Relaxed structures: Ag2CdGeTe4

One point defect at a time was put into Ag2CdGeTe4: Cd-on-Ge antisite; Ag vacancy (site 1 of 2); Ge-on-Cd antisite. The perfect cell has 32 atoms. Its lattice was held, and the atoms relaxed.

A neutral Cd-on-Ge antisite in Ag2CdGeTe4 (I-4), 32-atom cell, relaxed in r2SCAN:
{"group": "I-4", "cell": {"a": 9.09, "c": 25.017}, "sites": [["Ag", "4e", 0, 0, 0.2584], ["Ag", "4f", 0, 0.5, 0.0019], ["Ag", "8g", 0.2402, 0.7539, 0.127], ["Cd", "2b", 0, 0, 0.5], ["Cd", "8g", 0.2417, 0.2533, 0.1248], ["Ge", "2a", 0, 0, 0], ["Ge", "2c", 0, 0.5, 0.25], ["Ge", "2d", 0, 0.5, 0.75], ["Te", "8g", 0.0023, 0.7457, 0.1948], ["Te", "8g", 0.0039, 0.2386, 0.9404], ["Te", "8g", 0.0042, 0.7317, 0.6869], ["Te", "8g", 0.008, 0.2509, 0.4355]]}

A neutral Cd-on-Ge antisite in Ag2CdGeTe4 (I-4), 32-atom cell, relaxed in PBEsol:
{"group": "I-4", "cell": {"a": 8.956, "c": 24.912}, "sites": [["Ag", "4e", 0, 0, 0.2578], ["Ag", "4f", 0, 0.5, 0.0012], ["Ag", "8g", 0.2397, 0.7539, 0.127], ["Cd", "2b", 0, 0, 0.5], ["Cd", "8g", 0.2425, 0.2535, 0.1246], ["Ge", "2a", 0, 0, 0], ["Ge", "2c", 0, 0.5, 0.25], ["Ge", "2d", 0, 0.5, 0.75], ["Te", "8g", 0.0026, 0.7494, 0.1942], ["Te", "8g", 0.0051, 0.2425, 0.9399], ["Te", "8g", 0.0058, 0.7356, 0.6864], ["Te", "8g", 0.0094, 0.2525, 0.4359]]}

A neutral Ag vacancy (site 1 of 2) in Ag2CdGeTe4 (I-4), 32-atom cell, relaxed in r2SCAN:
{"group": "I-4", "cell": {"a": 9.09, "c": 25.017}, "sites": [["Ag", "2b", 0, 0, 0.5], ["Ag", "2c", 0, 0.5, 0.25], ["Ag", "2d", 0, 0.5, 0.75], ["Ag", "8g", 0.2319, 0.2462, 0.8797], ["Cd", "4e", 0, 0, 0.2511], ["Cd", "4f", 0, 0.5, 0.5054], ["Ge", "8g", 0.248, 0.2517, 0.623], ["Te", "8g", 0.008, 0.7517, 0.4348], ["Te", "8g", 0.0082, 0.256, 0.6828], ["Te", "8g", 0.0139, 0.2537, 0.1843], ["Te", "8g", 0.0249, 0.7741, 0.942]]}

A neutral Ag vacancy (site 1 of 2) in Ag2CdGeTe4 (I-4), 32-atom cell, relaxed in PBEsol:
{"group": "I-4", "cell": {"a": 8.956, "c": 24.912}, "sites": [["Ag", "2b", 0, 0, 0.5], ["Ag", "2c", 0, 0.5, 0.25], ["Ag", "2d", 0, 0.5, 0.75], ["Ag", "8g", 0.2309, 0.2449, 0.8802], ["Cd", "4e", 0, 0, 0.2519], ["Cd", "4f", 0, 0.5, 0.5056], ["Ge", "8g", 0.2475, 0.7485, 0.8774], ["Te", "8g", 0.0035, 0.2583, 0.6825], ["Te", "8g", 0.0038, 0.7525, 0.4353], ["Te", "8g", 0.0098, 0.2543, 0.1846], ["Te", "8g", 0.0216, 0.7792, 0.9438]]}

A neutral Ge-on-Cd antisite in Ag2CdGeTe4 (I-4), 32-atom cell, relaxed in r2SCAN:
32
Lattice="6.4276 -6.4276 0 6.4276 6.4276 0 -6.4276 0 12.5086" pbc="T T T"
Cd 3.272 -3.218 0.012
Ag 0.104 -0.077 0.027
Cd 3.209 3.166 0.012
Te 4.902 -1.58 1.631
Te 7.881 1.702 1.587
Te 4.918 4.755 1.612
Te 1.484 1.664 1.674
Ag 9.456 -0.148 3.023
Ge 6.332 -3.217 3.096
Ge 6.376 3.205 3.135
Ag 3.142 -0.045 3.215
Te 4.596 -4.641 4.412
Te 4.84 1.711 4.643
Te 7.902 -1.792 4.657
Te 1.361 -1.634 4.718
Ge -0.151 0.215 6.211
Ag 3.194 -3.088 6.251
Cd 6.414 0.01 6.256
Ag 3.184 3.203 6.323
Te 1.759 -4.882 7.841
Te -1.652 -1.54 7.846
Te 4.787 -1.577 7.93
Te 1.82 1.39 7.918
Ag 0.119 3.124 9.312
Ag 0.094 -3.2 9.366
Ge -3.188 -0.005 9.355
Ge 3.364 0.001 9.483
Te -1.654 1.506 10.838
Te 1.718 4.882 10.839
Te 1.726 -1.482 10.908
Te 4.916 1.521 10.957
Ag -0.006 0.005 12.462

A neutral Ge-on-Cd antisite in Ag2CdGeTe4 (I-4), 32-atom cell, relaxed in PBEsol:
32
Lattice="6.3326 -6.3326 0 6.3326 6.3326 0 -6.3326 0 12.4558" pbc="T T T"
Cd 3.235 -3.179 0.016
Ag 0.117 -0.083 0.011
Cd 3.164 3.122 0.007
Te 4.808 -1.531 1.632
Te 7.787 1.64 1.576
Te 4.842 4.715 1.586
Te 1.487 1.601 1.654
Ag 9.334 -0.155 3.01
Ge 6.244 -3.178 3.086
Ge 6.286 3.157 3.125
Ag 3.1 -0.034 3.209
Te 4.463 -4.571 4.401
Te 7.821 -1.749 4.644
Te 4.733 1.681 4.644
Te 1.365 -1.576 4.712
Ag 3.121 -3.036 6.239
Cd 6.312 0.004 6.227
Ge -0.179 0.241 6.169
Ag 3.125 3.16 6.309
Te 1.708 -4.784 7.802
Te -1.605 -1.544 7.795
Te 4.731 -1.591 7.889
Te 1.767 1.367 7.857
Ag 0.099 -3.134 9.318
Ge -3.139 -0.007 9.317
Ag 0.118 3.064 9.263
Ge 3.326 0.007 9.449
Te -1.593 1.498 10.803
Te 1.669 4.771 10.795
Te 1.669 -1.467 10.873
Te 4.896 1.524 10.916
Ag -0.016 0.003 12.426
